Relaxed structures from a DFT study of interstitial N at the perfect 60° dislocation in Si (Fd-3m)

They can include metastable forms and reference structures, such as a clean host or a free molecule. Learned potentials proposed many of the starting structures, and made any amorphous part.

The defect in the dipole's cell (NSi576, net moment 1 μB), relaxed in r2SCAN:
577
Lattice="18.2425 -18.9558 -1.0481 21.6862 18.9558 0.6063 0 0 15.3992" pbc="T T T"
Si 23.807 -0.392 -0.185
Si 25.935 0.477 -0.192
Si 17.619 -2.761 -0.062
Si 19.831 -16.198 0.011
Si 22.114 -15.397 0.023
Si 20.05 -6.715 0.049
Si 22.261 -5.912 0.047
Si 15.471 -3.6 0.007
Si 22.105 -3.549 -0.039
Si 24.312 -2.719 -0.022
Si 15.494 -15.429 0.07
Si 15.643 -13.079 0.136
Si 22.279 -13.026 0.071
Si 24.551 -12.257 0.111
Si 17.848 -12.247 0.089
Si 17.893 -9.888 0.106
Si 24.599 -9.859 0.107
Si 20.103 -9.078 0.081
Si 13.497 -6.842 0.145
Si 26.85 -6.616 0.119
Si 15.637 -5.954 0.087
Si 11.297 -3.189 0.141
Si 29.105 -3.235 0.126
Si 13.538 -9.16 0.175
Si 26.851 -9.048 0.163
Si 29.098 -5.715 0.188
Si 11.338 -9.895 0.341
Si 10.89 -0.94 0.329
Si 31.563 -2.621 0.371
Si 9.127 -6.156 0.478
Si 38.814 -0.424 0.517
Si 6.914 -6.802 0.598
Si 9.143 -3.868 0.585
Si 32.367 -0.354 0.556
Si 34.6 0.393 0.57
Si 34.963 2.739 0.734
Si 4.995 -2.751 0.754
Si 30.808 3.814 0.91
Si 33.025 6.755 0.882
Si 5.441 -0.414 0.969
Si 7.713 0.31 1.037
Si 1.161 0.412 0.975
Si 30.812 6.103 1.001
Si 8.399 2.623 1.133
Si 28.598 9.845 1.131
Si 28.673 3.057 1.274
Si 10.836 3.297 1.34
Si 10.837 5.754 1.294
Si 26.449 6.768 1.3
Si 13.083 9.074 1.314
Si 26.406 9.096 1.286
Si 24.306 13.06 1.345
Si 29.111 0.789 1.351
Si 17.667 5.916 1.428
Si 24.285 5.942 1.386
Si 13.088 6.646 1.357
Si 19.879 6.712 1.424
Si 19.832 9.075 1.397
Si 15.341 9.869 1.373
Si 22.044 9.878 1.37
Si 22.097 12.237 1.393
Si 15.392 12.263 1.376
Si 17.667 13.024 1.414
Si 24.463 15.413 1.417
Si 15.609 2.728 1.491
Si 22.286 2.753 1.533
Si 17.816 3.55 1.508
Si 24.43 3.596 1.472
Si 17.842 15.391 1.468
Si 20.127 16.19 1.477
Si 13.965 -0.458 1.674
Si 20.52 -0.41 1.72
Si 16.1 0.39 1.66
Si 22.692 0.412 1.725
Si 27.143 -0.302 1.782
Si 18.769 -15.396 1.95
Si 18.752 -3.566 1.878
Si 25.535 -3.494 1.938
Si 14.37 -2.81 1.926
Si 20.935 -2.755 1.865
Si 16.534 -16.234 1.975
Si 18.935 -13.036 2.004
Si 21.172 -12.233 1.998
Si 21.221 -9.865 2.006
Si 16.797 -9.098 2.037
Si 23.457 -9.072 2.022
Si 16.737 -6.744 2.012
Si 23.418 -6.693 1.985
Si 18.921 -5.926 1.966
Si 25.651 -5.875 2.022
Si 12.361 -3.915 2.046
Si 27.775 -2.605 2
Si 14.582 -12.264 2.07
Si 14.614 -9.928 2.096
Si 27.973 -9.903 2.108
Si 30.229 -6.599 2.135
Si 12.433 -6.198 2.122
Si 10.235 -9.174 2.304
Si 32.524 -5.879 2.253
Si 32.655 -3.496 2.298
Si 10.228 -6.873 2.365
Si 35.006 -2.762 2.359
Si 31.255 0.682 2.359
Si 5.868 -5.976 2.546
Si 8.126 -2.959 2.545
Si 35.572 -0.441 2.482
Si 37.82 0.38 2.477
Si 5.941 -3.648 2.645
Si 33.975 3.612 2.682
Si 10.843 -0.906 2.773
Si 31.774 2.932 2.784
Si 34.063 5.941 2.78
Si 2.202 -0.4 2.901
Si 4.488 0.404 2.938
Si 8.567 -0.675 2.956
Si 4.957 2.744 2.996
Si 29.716 6.811 2.971
Si 29.697 9.115 3.032
Si 7.301 3.471 3.06
Si 7.42 5.865 3.092
Si 27.557 6.005 3.212
Si 9.706 6.613 3.195
Si 11.961 9.92 3.22
Si 25.315 9.911 3.206
Si 25.35 12.242 3.249
Si 12.139 2.628 3.319
Si 27.656 3.671 3.305
Si 14.276 5.885 3.303
Si 16.511 6.697 3.339
Si 23.181 6.733 3.309
Si 16.477 9.077 3.307
Si 23.133 9.084 3.287
Si 18.717 9.863 3.321
Si 18.774 12.23 3.336
Si 21.015 13.031 3.328
Si 25.546 2.796 3.399
Si 14.382 3.5 3.379
Si 21.155 3.562 3.437
Si 20.997 5.92 3.354
Si 21.197 15.391 3.391
Si 23.441 16.218 3.371
Si 12.678 0.306 3.501
Si 18.974 2.751 3.455
Si 17.206 -0.422 3.627
Si 19.367 0.404 3.616
Si 23.888 -0.392 3.679
Si 26.046 0.484 3.691
Si 22.1 -3.552 3.812
Si 17.628 -2.765 3.793
Si 24.314 -2.736 3.834
Si 19.832 -16.196 3.865
Si 15.481 -15.432 3.91
Si 22.111 -15.392 3.874
Si 22.275 -13.025 3.922
Si 17.845 -12.251 3.938
Si 20.101 -9.083 3.93
Si 20.047 -6.718 3.897
Si 15.638 -5.958 3.942
Si 22.259 -5.918 3.897
Si 15.483 -3.603 3.851
Si 11.219 -3.006 3.855
Si 15.636 -13.078 3.977
Si 24.547 -12.259 3.959
Si 17.89 -9.891 3.956
Si 24.593 -9.865 3.957
Si 26.848 -9.064 4.016
Si 13.512 -6.878 4.049
Si 26.838 -6.638 3.971
Si 29.091 -5.751 4.035
Si 29.08 -3.301 3.983
Si 13.544 -9.188 4.054
Si 11.338 -9.912 4.197
Si 31.52 -2.646 4.205
Si 9.136 -6.105 4.318
Si 32.129 -0.326 4.274
Si 6.923 -6.768 4.442
Si 9.135 -3.806 4.41
Si 38.84 -0.435 4.387
Si 34.455 0.403 4.356
Si 5.022 -2.756 4.62
Si 34.942 2.733 4.573
Si 33.016 6.736 4.739
Si 1.159 0.416 4.828
Si 30.804 3.778 4.778
Si 5.545 -0.428 4.859
Si 30.802 6.076 4.862
Si 7.886 0.287 4.974
Si 8.433 2.628 4.993
Si 28.6 9.879 4.979
Si 10.843 5.758 5.149
Si 26.428 6.833 5.102
Si 26.397 9.146 5.11
Si 10.851 3.305 5.199
Si 24.288 5.946 5.225
Si 13.091 6.647 5.209
Si 13.084 9.073 5.166
Si 19.831 9.076 5.246
Si 15.343 9.863 5.227
Si 22.043 9.884 5.217
Si 22.099 12.241 5.243
Si 15.396 12.253 5.231
Si 24.314 13.052 5.201
Si 15.592 2.729 5.337
Si 28.715 2.957 5.281
Si 24.433 3.593 5.307
Si 17.66 5.913 5.277
Si 19.873 6.712 5.273
Si 17.671 13.014 5.267
Si 17.848 15.378 5.322
Si 24.481 15.409 5.278
Si 20.13 16.183 5.329
Si 22.285 2.757 5.369
Si 17.804 3.546 5.355
Si 13.828 -0.504 5.494
Si 15.989 0.379 5.491
Si 22.685 0.414 5.542
Si 20.526 -0.412 5.552
Si 18.753 -3.571 5.732
Si 20.933 -2.758 5.716
Si 27.235 -0.318 5.665
Si 16.519 -16.234 5.82
Si 18.76 -15.402 5.8
Si 23.413 -6.699 5.837
Si 18.926 -5.929 5.819
Si 12.289 -3.746 5.809
Si 25.532 -3.501 5.794
Si 14.373 -2.813 5.763
Si 18.928 -13.041 5.856
Si 14.595 -12.28 5.926
Si 21.167 -12.238 5.85
Si 21.216 -9.869 5.858
Si 16.8 -9.098 5.889
Si 23.454 -9.079 5.874
Si 16.743 -6.743 5.864
Si 12.386 -6.071 5.939
Si 25.647 -5.883 5.876
Si 27.78 -2.633 5.858
Si 14.629 -9.954 5.957
Si 27.973 -9.905 5.962
Si 30.228 -6.601 5.99
Si 10.238 -9.154 6.145
Si 32.522 -5.873 6.098
Si 32.648 -3.487 6.136
Si 10.22 -6.851 6.205
Si 34.998 -2.759 6.198
Si 35.493 -0.426 6.275
Si 37.776 0.383 6.301
Si 31.38 0.647 6.254
Si 5.885 -5.97 6.406
Si 8.187 -2.957 6.42
Si 29.094 0.869 6.392
Si 5.985 -3.638 6.513
Si 34.003 3.618 6.539
Si 31.815 2.932 6.643
Si 34.074 5.944 6.634
Si 2.191 -0.402 6.735
Si 4.454 0.414 6.75
Si 4.958 2.748 6.838
Si 29.705 6.839 6.811
Si 8.77 -0.732 6.916
Si 7.302 3.484 6.902
Si 7.419 5.872 6.939
Si 29.7 9.139 6.874
Si 27.499 6.161 7.036
Si 9.706 6.616 7.046
Si 27.566 3.878 7.081
Si 23.181 6.745 7.145
Si 23.134 9.093 7.132
Si 11.961 9.919 7.073
Si 25.326 9.899 7.069
Si 25.365 12.237 7.107
Si 12.142 2.597 7.18
Si 25.542 2.802 7.229
Si 14.38 3.49 7.235
Si 14.273 5.878 7.157
Si 20.999 5.921 7.199
Si 16.509 6.691 7.192
Si 16.476 9.07 7.16
Si 18.716 9.858 7.174
Si 18.774 12.224 7.189
Si 21.014 13.024 7.18
Si 21.193 15.383 7.241
Si 23.431 16.216 7.214
Si 18.969 2.752 7.297
Si 21.15 3.562 7.276
Si 17.191 -0.421 7.437
Si 12.744 0.28 7.426
Si 19.359 0.403 7.437
Si 23.802 -0.397 7.501
Si 25.941 0.452 7.479
Si 17.617 -2.761 7.637
Si 19.833 -16.202 7.712
Si 22.116 -15.4 7.724
Si 22.256 -5.92 7.749
Si 15.47 -3.601 7.707
Si 22.097 -3.554 7.664
Si 24.304 -2.731 7.682
Si 15.486 -15.436 7.77
Si 15.636 -13.085 7.838
Si 22.278 -13.03 7.772
Si 17.842 -12.251 7.791
Si 24.55 -12.263 7.812
Si 17.888 -9.892 7.808
Si 24.594 -9.866 7.809
Si 20.099 -9.083 7.783
Si 13.497 -6.841 7.845
Si 20.045 -6.72 7.751
Si 26.84 -6.633 7.825
Si 15.637 -5.954 7.788
Si 29.09 -3.288 7.843
Si 11.298 -3.187 7.842
Si 13.538 -9.158 7.875
Si 26.849 -9.061 7.869
Si 29.093 -5.741 7.891
Si 11.338 -9.89 8.041
Si 10.891 -0.939 8.031
Si 31.542 -2.636 8.057
Si 9.127 -6.152 8.181
Si 38.82 -0.428 8.22
Si 32.235 -0.334 8.172
Si 34.513 0.393 8.231
Si 6.914 -6.799 8.303
Si 9.143 -3.865 8.287
Si 34.952 2.727 8.431
Si 4.997 -2.753 8.456
Si 30.791 3.834 8.599
Si 33.022 6.76 8.581
Si 5.445 -0.416 8.671
Si 7.716 0.309 8.739
Si 1.166 0.409 8.677
Si 30.806 6.118 8.698
Si 29.035 0.91 8.845
Si 8.401 2.623 8.835
Si 28.597 9.849 8.84
Si 28.626 3.16 8.986
Si 10.837 3.297 9.042
Si 10.837 5.754 8.997
Si 26.423 6.812 9.009
Si 13.082 9.076 9.019
Si 26.393 9.128 8.993
Si 24.308 13.055 9.046
Si 24.404 3.617 9.118
Si 17.667 5.916 9.128
Si 24.269 5.959 9.067
Si 13.088 6.647 9.06
Si 19.879 6.712 9.123
Si 19.833 9.074 9.097
Si 15.342 9.866 9.076
Si 22.045 9.877 9.07
Si 22.098 12.235 9.094
Si 15.393 12.259 9.079
Si 17.669 13.02 9.115
Si 24.466 15.408 9.118
Si 15.608 2.728 9.191
Si 22.268 2.758 9.212
Si 17.814 3.55 9.206
Si 17.844 15.386 9.168
Si 20.13 16.187 9.177
Si 13.964 -0.459 9.375
Si 20.49 -0.414 9.402
Si 27.152 -0.278 9.424
Si 16.1 0.389 9.36
Si 22.65 0.413 9.389
Si 18.767 -15.398 9.647
Si 18.747 -3.569 9.579
Si 25.537 -3.478 9.643
Si 14.369 -2.812 9.627
Si 20.929 -2.756 9.566
Si 16.531 -16.237 9.672
Si 18.934 -13.037 9.703
Si 21.172 -12.232 9.698
Si 21.222 -9.864 9.707
Si 16.791 -9.102 9.739
Si 23.459 -9.069 9.724
Si 16.733 -6.749 9.713
Si 23.42 -6.688 9.687
Si 18.917 -5.929 9.669
Si 25.653 -5.864 9.726
Si 12.361 -3.917 9.746
Si 27.778 -2.582 9.702
Si 14.57 -12.271 9.771
Si 14.607 -9.935 9.797
Si 27.973 -9.901 9.815
Si 30.226 -6.587 9.848
Si 12.431 -6.2 9.823
Si 10.231 -9.178 10.005
Si 32.523 -5.87 9.951
Si 32.652 -3.486 9.989
Si 31.161 0.693 9.985
Si 10.227 -6.876 10.067
Si 35.001 -2.759 10.051
Si 35.528 -0.431 10.143
Si 8.126 -2.958 10.247
Si 37.793 0.381 10.158
Si 5.867 -5.975 10.251
Si 5.941 -3.647 10.348
Si 33.954 3.601 10.372
Si 10.845 -0.907 10.476
Si 31.75 2.909 10.457
Si 34.049 5.929 10.477
Si 2.204 -0.402 10.602
Si 4.489 0.404 10.639
Si 8.569 -0.675 10.659
Si 4.959 2.745 10.697
Si 29.709 6.799 10.678
Si 29.696 9.105 10.738
Si 7.302 3.471 10.762
Si 7.421 5.866 10.795
Si 27.531 6.049 10.917
Si 9.707 6.614 10.899
Si 11.959 9.927 10.927
Si 25.311 9.917 10.922
Si 12.142 2.627 11.021
Si 25.484 2.851 11.048
Si 27.596 3.727 10.99
Si 14.278 5.884 11.005
Si 16.513 6.696 11.042
Si 23.179 6.731 11.007
Si 16.479 9.076 11.01
Si 23.132 9.082 10.989
Si 18.719 9.861 11.023
Si 18.776 12.228 11.037
Si 25.348 12.246 10.958
Si 21.017 13.028 11.03
Si 14.386 3.499 11.081
Si 21.154 3.562 11.132
Si 20.995 5.92 11.054
Si 21.198 15.388 11.092
Si 23.443 16.215 11.072
Si 12.681 0.306 11.203
Si 25.92 0.542 11.246
Si 18.973 2.749 11.152
Si 17.205 -0.426 11.327
Si 23.814 -0.389 11.33
Si 19.366 0.402 11.315
Si 22.105 -3.544 11.514
Si 17.623 -2.771 11.494
Si 24.316 -2.711 11.534
Si 19.831 -16.195 11.562
Si 15.476 -15.431 11.604
Si 22.111 -15.389 11.573
Si 22.277 -13.021 11.621
Si 17.846 -12.25 11.636
Si 20.103 -9.079 11.631
Si 20.051 -6.714 11.598
Si 15.628 -5.971 11.642
Si 22.263 -5.909 11.598
Si 15.478 -3.612 11.552
Si 11.22 -3.008 11.556
Si 15.636 -13.077 11.673
Si 24.549 -12.252 11.66
Si 17.892 -9.889 11.656
Si 24.598 -9.855 11.658
Si 26.85 -9.046 11.719
Si 13.5 -6.898 11.749
Si 26.845 -6.613 11.676
Si 29.089 -5.709 11.746
Si 29.091 -3.241 11.694
Si 13.522 -9.214 11.754
Si 11.312 -9.956 11.894
Si 31.525 -2.627 11.898
Si 32.1 -0.302 11.926
Si 9.135 -6.107 12.018
Si 34.436 0.41 12.029
Si 6.923 -6.772 12.144
Si 9.135 -3.807 12.111
Si 38.822 -0.431 12.071
Si 5.021 -2.754 12.321
Si 34.936 2.736 12.263
Si 32.97 6.678 12.438
Si 1.148 0.418 12.52
Si 30.718 3.634 12.466
Si 5.544 -0.427 12.56
Si 30.751 5.967 12.56
Si 7.886 0.288 12.676
Si 8.434 2.628 12.694
Si 28.6 9.874 12.683
Si 26.427 6.829 12.829
Si 26.397 9.144 12.825
Si 28.588 2.793 12.891
Si 10.853 3.305 12.9
Si 10.844 5.758 12.85
Si 24.284 5.947 12.929
Si 13.092 6.648 12.91
Si 13.085 9.076 12.867
Si 19.832 9.073 12.949
Si 15.342 9.869 12.926
Si 22.045 9.878 12.922
Si 22.099 12.237 12.946
Si 15.394 12.261 12.93
Si 24.312 13.054 12.907
Si 15.598 2.727 13.039
Si 24.424 3.597 13.009
Si 17.664 5.911 12.98
Si 19.877 6.709 12.977
Si 17.669 13.019 12.965
Si 17.844 15.384 13.017
Si 24.48 15.41 12.981
Si 20.126 16.185 13.026
Si 22.278 2.761 13.07
Si 17.812 3.543 13.059
Si 13.832 -0.506 13.196
Si 27.103 -0.037 13.221
Si 15.995 0.377 13.195
Si 22.689 0.421 13.243
N 28.478 1.06 13.23
Si 20.53 -0.409 13.255
Si 18.754 -3.569 13.432
Si 20.935 -2.754 13.416
Si 16.518 -16.229 13.515
Si 18.761 -15.396 13.496
Si 21.175 -12.225 13.549
Si 23.443 -6.655 13.537
Si 18.926 -5.926 13.518
Si 12.289 -3.752 13.508
Si 25.6 -3.384 13.492
Si 14.371 -2.816 13.463
Si 27.867 -2.371 13.548
Si 18.935 -13.034 13.553
Si 14.601 -12.274 13.623
Si 21.23 -9.851 13.557
Si 16.801 -9.095 13.587
Si 23.471 -9.047 13.573
Si 16.744 -6.741 13.562
Si 12.382 -6.079 13.637
Si 25.683 -5.802 13.576
Si 14.63 -9.951 13.655
Si 27.975 -9.899 13.66
Si 30.227 -6.586 13.691
Si 10.233 -9.169 13.842
Si 32.52 -5.858 13.796
Si 32.65 -3.468 13.834
Si 10.217 -6.863 13.902
Si 34.999 -2.751 13.896
Si 35.486 -0.417 13.961
Si 37.771 0.387 13.991
Si 31.639 0.647 14.018
Si 5.884 -5.969 14.105
Si 8.187 -2.957 14.12
Si 5.985 -3.637 14.212
Si 34.015 3.632 14.234
Si 31.826 2.948 14.348
Si 34.081 5.951 14.331
Si 2.182 -0.397 14.43
Si 4.448 0.417 14.447
Si 29.463 0.31 14.468
Si 4.957 2.75 14.537
Si 29.707 6.806 14.507
Si 8.77 -0.732 14.615
Si 7.301 3.486 14.6
Si 7.42 5.875 14.638
Si 29.698 9.113 14.569
Si 27.522 6.079 14.728
Si 9.707 6.62 14.745
Si 27.588 3.775 14.767
Si 23.138 9.084 14.839
Si 11.961 9.929 14.771
Si 25.328 9.897 14.779
Si 25.365 12.236 14.812
Si 12.144 2.596 14.879
Si 14.382 3.489 14.934
Si 14.275 5.876 14.856
Si 21.003 5.918 14.906
Si 16.509 6.692 14.892
Si 23.188 6.733 14.86
Si 16.476 9.072 14.858
Si 18.715 9.86 14.873
Si 18.772 12.227 14.887
Si 21.012 13.026 14.879
Si 21.189 15.386 14.939
Si 23.427 16.221 14.913
Si 18.979 2.75 15.004
Si 25.517 2.808 14.954
Si 21.162 3.559 14.989
Si 17.204 -0.419 15.143
Si 12.744 0.279 15.125
Si 19.376 0.403 15.149
